Relaxed surfaces of Th2MgGe2 (P4/mbm)

Miller indices refer to the conventional cell with roughly a = 7.5 Å, c = 4.3 Å. A slab's termination, or an adsorbate's site, needn't be the most stable one. Unless it was free, the lattice is the bulk crystal's, which may come from another functional.

A (201) slab (16 Ge, 8 Mg and 16 Th atoms), relaxed in r2SCAN:
40
Lattice="7.4027 0 0 0 11.5691 0 0 0 25.6027" pbc="T T F"
Ge 6.438 3.352 7.856
Ge 4.666 9.137 7.856
Th 6.068 0.251 8.2
Th 5.036 6.036 8.2
Mg 3.726 2.786 8.475
Mg 7.378 8.571 8.475
Th 1.286 5.32 8.988
Th 2.415 11.105 8.988
Ge 0.907 2.17 9.169
Ge 2.794 7.955 9.169
Ge 4.631 0.976 10.687
Ge 6.473 6.76 10.687
Th 6.091 3.601 10.984
Th 5.013 9.386 10.984
Mg 7.386 0.38 11.374
Mg 3.718 6.164 11.374
Th 2.394 2.939 11.738
Th 1.307 8.724 11.738
Ge 0.918 5.583 12.077
Ge 2.783 11.368 12.077
Ge 4.619 4.392 13.525
Ge 6.485 10.177 13.525
Th 5.009 1.252 13.864
Th 6.095 7.037 13.864
Mg 0.017 3.812 14.229
Mg 3.685 9.596 14.229
Th 1.312 0.59 14.619
Th 2.389 6.375 14.619
Ge 2.772 3.215 14.916
Ge 0.93 9 14.916
Ge 6.495 2.021 16.434
Ge 4.609 7.806 16.434
Th 4.987 4.656 16.614
Th 6.117 10.44 16.614
Mg 3.676 1.405 17.128
Mg 0.025 7.189 17.128
Th 1.335 3.94 17.403
Th 2.366 9.724 17.403
Ge 0.964 0.839 17.747
Ge 2.737 6.623 17.747

A (211) slab (32 Ge, 16 Mg and 32 Th atoms), relaxed in r2SCAN:
80
Lattice="11.3736 0 0 5.2123 16.1332 0 0 0 26.2406" pbc="T T F"
Mg 0.932 1.662 7.947
Ge 5.187 4.886 8.733
Ge 13.444 12.921 8.727
Th 7.649 6.665 8.839
Ge 12.78 6.833 8.799
Th 15.921 14.676 8.842
Ge 9.676 14.9 8.797
Mg 7.49 3.2 8.988
Th 4.253 1.96 9.116
Th 12.527 9.998 9.134
Mg 4.383 11.239 9.061
Th 10.766 4.505 9.299
Th 7.65 12.582 9.345
Ge 9.813 1.467 9.358
Ge 10.45 7.57 9.419
Ge 6.703 9.572 9.388
Ge 7.338 15.65 9.434
Th 4.172 7.743 9.607
Th 12.461 15.812 9.6
Mg 2.64 4.721 10.28
Mg 10.92 12.781 10.256
Th 9.336 9.769 11.157
Th 1.039 1.678 11.277
Ge 6.235 1.834 11.428
Ge 6.782 7.9 11.443
Ge 14.524 9.892 11.449
Ge 15.048 15.966 11.463
Th 5.881 4.967 11.707
Th 14.175 13.04 11.699
Mg 9.207 6.281 11.829
Th 12.461 7.494 11.863
Mg 6.106 14.336 11.885
Th 9.368 15.561 11.87
Ge 3.821 2.587 12.11
Ge 11.614 4.619 12.13
Ge 12.126 10.65 12.102
Th 8.996 2.764 12.218
Ge 8.488 12.702 12.158
Th 5.917 10.814 12.257
Mg 4.347 7.778 13.126
Mg 12.633 15.855 13.115
Th 2.772 4.736 14.023
Th 11.063 12.818 13.984
Ge 11.528 2.881 14.11
Ge 7.947 4.912 14.131
Ge 8.492 10.931 14.082
Ge 4.854 12.983 14.138
Th 10.681 0.006 14.377
Mg 2.561 1.219 14.412
Th 7.612 8.071 14.371
Mg 10.874 9.296 14.356
Th 5.886 2.533 14.534
Th 14.178 10.593 14.542
Ge 5.533 5.666 14.812
Ge 13.306 7.667 14.778
Ge 13.83 13.741 14.792
Ge 10.198 15.733 14.797
Th 10.729 5.821 14.964
Th 7.644 13.864 15.084
Mg 9.127 2.779 15.96
Mg 6.06 10.852 15.985
Th 4.519 7.821 16.64
Th 12.808 15.89 16.633
Ge 9.643 7.983 16.807
Ge 6.53 16.063 16.822
Th 1.002 2.994 16.941
Ge 1.955 6.033 16.883
Th 9.33 11.05 16.896
Ge 10.277 14.061 16.853
Th 7.514 5.54 17.124
Th 4.453 13.635 17.106
Mg 12.597 12.394 17.18
Mg 4.278 4.3 17.253
Ge 10.362 0.667 17.441
Th 4.119 0.835 17.401
Ge 7.304 8.733 17.444
Th 12.433 8.957 17.399
Ge 6.58 2.614 17.508
Ge 3.536 10.712 17.514
Mg 10.836 5.838 18.294
